Relaxed structures from a DFT study of dicobalt hexacarbonyl tert-butylacetylene adsorbed on bare Ge(100), with buckled dimers (p(2×2))

They can include metastable forms and reference structures, such as a clean host or a free molecule. Learned potentials proposed many of the starting structures, and made any amorphous part.

A slab (C12Co2Ge56H26O6), relaxed in r2SCAN+rVV10 with the first 32 atoms held:
102
Lattice="11.3135 0 0 0 11.3135 0 0 0 34" pbc="T T F"
H 3.683 0.842 5.007
H 9.322 0.855 5
H 4.815 1.974 5.007
H 10.459 1.992 5
H 0.855 3.665 5
H 6.498 3.683 5.007
H 1.992 4.802 5
H 7.63 4.815 5.007
H 3.665 6.511 5
H 9.34 6.498 5.007
H 4.802 7.649 5
H 10.472 7.63 5.007
H 0.842 9.34 5.007
H 6.511 9.322 5
H 1.974 10.472 5.007
H 7.649 10.459 5
Ge 2.828 0 5.938
Ge 8.485 0 5.938
Ge 0 2.828 5.938
Ge 5.657 2.828 5.938
Ge 2.828 5.657 5.938
Ge 8.485 5.657 5.938
Ge 0 8.485 5.938
Ge 5.657 8.485 5.938
Ge 1.414 1.414 7.353
Ge 7.071 1.414 7.353
Ge 4.243 4.243 7.353
Ge 9.899 4.243 7.353
Ge 1.414 7.071 7.353
Ge 7.071 7.071 7.353
Ge 4.243 9.899 7.353
Ge 9.899 9.899 7.353
Ge 11.303 0.007 8.759
Ge 8.513 2.802 8.757
Ge 2.796 2.868 8.757
Ge 0.006 5.651 8.759
Ge 5.645 5.668 8.765
Ge 2.88 8.434 8.759
Ge 8.447 8.522 8.76
Ge 5.665 11.3 8.761
Ge 4.229 1.432 10.087
Ge 7.078 4.225 10.1
Ge 9.868 7.079 10.094
Ge 1.434 9.865 10.072
Ge 9.908 1.409 10.237
Ge 1.412 4.278 10.243
Ge 4.267 7.052 10.277
Ge 7.042 9.903 10.255
Ge 5.623 2.851 11.483
Ge 8.438 5.688 11.486
Ge 0 8.478 11.468
Ge 2.817 11.307 11.453
Ge 0.021 2.827 11.669
Ge 2.837 5.647 11.735
Ge 5.672 8.474 11.747
Ge 8.491 11.308 11.678
Ge 1.552 1.45 13.03
Ge 7.053 1.492 13.018
Ge 9.881 4.325 12.985
Ge 9.876 9.774 13.026
Ge 4.082 9.872 13.042
Ge 4.237 4.108 13.076
Ge 7.213 7.077 13.111
Ge 1.496 7.258 13.072
Ge 4.888 0.709 13.836
Ge 0.684 10.642 13.836
Ge 10.652 6.473 13.861
Ge 7.944 3.461 14.206
Ge 6.14 5.152 14.258
Ge 8.919 8.127 14.65
Ge 3.2 2.418 14.657
Ge 2.398 8.971 14.689
H 5.721 2.811 15.535
H 5.519 7.464 15.629
H 3.655 5.82 15.98
O 9.666 1.354 16.206
C 8.951 2.245 16.346
C 6.062 4.784 16.282
C 6.005 3.393 16.412
O 5.808 11.015 16.511
C 5.901 7.283 16.638
H 6.987 7.399 16.622
Co 7.945 3.64 16.671
C 9.109 4.948 16.773
O 9.939 5.731 16.889
C 6.038 0.724 16.977
C 3.962 5.777 17.03
C 5.494 5.904 17.163
H 5.486 8.06 17.283
H 3.597 4.839 17.449
H 3.479 6.608 17.55
Co 6.354 2.203 17.945
C 7.78 3.532 18.527
C 5.889 5.87 18.64
C 4.881 2.717 18.751
H 6.954 6.071 18.762
H 5.657 4.93 19.131
H 5.34 6.655 19.164
C 7.03 1.209 19.257
O 3.879 2.93 19.258
O 8.236 3.829 19.553
O 7.443 0.578 20.11

A slab (C12Co2Ge56H26O6), relaxed in r2SCAN+rVV10 with the first 32 atoms held:
102
Lattice="11.3135 0 0 0 11.3135 0 0 0 34" pbc="T T F"
H 3.683 0.842 5.007
H 9.322 0.855 5
H 4.815 1.974 5.007
H 10.459 1.992 5
H 0.855 3.665 5
H 6.498 3.683 5.007
H 1.992 4.802 5
H 7.63 4.815 5.007
H 3.665 6.511 5
H 9.34 6.498 5.007
H 4.802 7.649 5
H 10.472 7.63 5.007
H 0.842 9.34 5.007
H 6.511 9.322 5
H 1.974 10.472 5.007
H 7.649 10.459 5
Ge 2.828 0 5.938
Ge 8.485 0 5.938
Ge 0 2.828 5.938
Ge 5.657 2.828 5.938
Ge 2.828 5.657 5.938
Ge 8.485 5.657 5.938
Ge 0 8.485 5.938
Ge 5.657 8.485 5.938
Ge 1.414 1.414 7.353
Ge 7.071 1.414 7.353
Ge 4.243 4.243 7.353
Ge 9.899 4.243 7.353
Ge 1.414 7.071 7.353
Ge 7.071 7.071 7.353
Ge 4.243 9.899 7.353
Ge 9.899 9.899 7.353
Ge 11.298 0.005 8.754
Ge 8.523 2.787 8.764
Ge 2.8 2.868 8.761
Ge 0.012 5.646 8.764
Ge 5.639 5.67 8.752
Ge 2.871 8.439 8.765
Ge 8.445 8.53 8.754
Ge 5.669 11.307 8.765
Ge 4.237 1.443 10.101
Ge 7.072 4.228 10.072
Ge 9.881 7.102 10.078
Ge 1.425 9.877 10.077
Ge 9.923 1.391 10.258
Ge 1.409 4.258 10.253
Ge 4.263 7.041 10.27
Ge 7.054 9.912 10.258
Ge 2.814 0 11.444
Ge 8.457 5.677 11.432
Ge 5.691 2.835 11.499
Ge 0.007 8.474 11.484
Ge 0.029 2.811 11.697
Ge 2.844 5.63 11.736
Ge 5.664 8.479 11.719
Ge 8.507 11.286 11.716
Ge 9.782 4.26 12.943
Ge 7.123 1.545 13.031
Ge 4.05 9.868 12.976
Ge 1.58 1.429 13.06
Ge 4.202 4.048 13.109
Ge 7.224 7.098 13.072
Ge 1.479 7.218 13.072
Ge 9.873 9.727 13.079
Ge 10.646 6.36 13.846
Ge 0.698 10.609 13.85
Ge 6.319 4.977 13.875
Ge 5.039 0.609 14.016
Ge 8.11 3.294 14.517
Ge 8.931 8.029 14.698
Ge 2.422 8.935 14.664
Ge 3.241 2.348 14.757
C 5.64 10.837 15.541
O 0.433 3.6 15.725
H 8.397 0.277 15.79
C 10.698 3.248 16.062
O 5.949 10.017 16.267
H 0.593 0.885 16.504
C 8.599 1.028 16.543
H 11.011 10.652 16.503
Co 9.104 2.89 16.593
O 5.403 3.328 17.003
C 0.229 0.064 17.129
C 6.235 2.658 17.427
C 8.842 4.419 17.404
C 9.427 1.23 17.578
H 1.096 10.876 17.566
O 8.64 5.425 17.919
Co 7.595 1.745 18.09
C 10.608 0.584 18.236
H 9.539 10.006 18.44
H 0.436 2.403 18.564
C 6.869 0.275 18.721
C 0.052 1.557 19.137
C 10.11 10.7 19.06
O 6.383 10.652 19.163
H 10.962 10.164 19.482
H 0.895 1.052 19.612
C 7.988 2.569 19.618
H 10.716 1.946 19.923
H 9.474 11.034 19.882
O 8.241 3.085 20.606

The free adsorbate (C12Co2H10O6), relaxed in r2SCAN+rVV10:
30
C12Co2H10O6
C -2.08 1.685 -1.184
C -0.838 1.658 -0.277
C 0.101 2.807 -0.636
C -1.275 1.784 1.196
C -0.191 0.331 -0.419
C -0.527 -0.958 -0.572
Co 0.303 -2.325 0.73
C 1.325 -3.503 1.535
O 1.964 -4.273 2.085
C -0.409 -3.579 -0.305
O -0.896 -4.375 -0.965
C -0.798 -1.786 2.024
O -1.521 -1.527 2.87
Co 1.388 -0.55 -0.65
C 2.539 0.757 -0.793
O 3.311 1.595 -0.898
C 1.795 -1.068 1.081
O 2.505 -0.808 1.966
C 2.234 -1.796 -1.63
O 2.734 -2.594 -2.276
H -2.593 2.641 -1.066
H -2.775 0.886 -0.921
H -1.8 1.573 -2.233
H 0.957 2.838 0.039
H 0.472 2.707 -1.657
H -0.428 3.758 -0.554
H -1.997 1.011 1.46
H -0.418 1.702 1.867
H -1.738 2.761 1.349
H -1.346 -1.352 -1.165
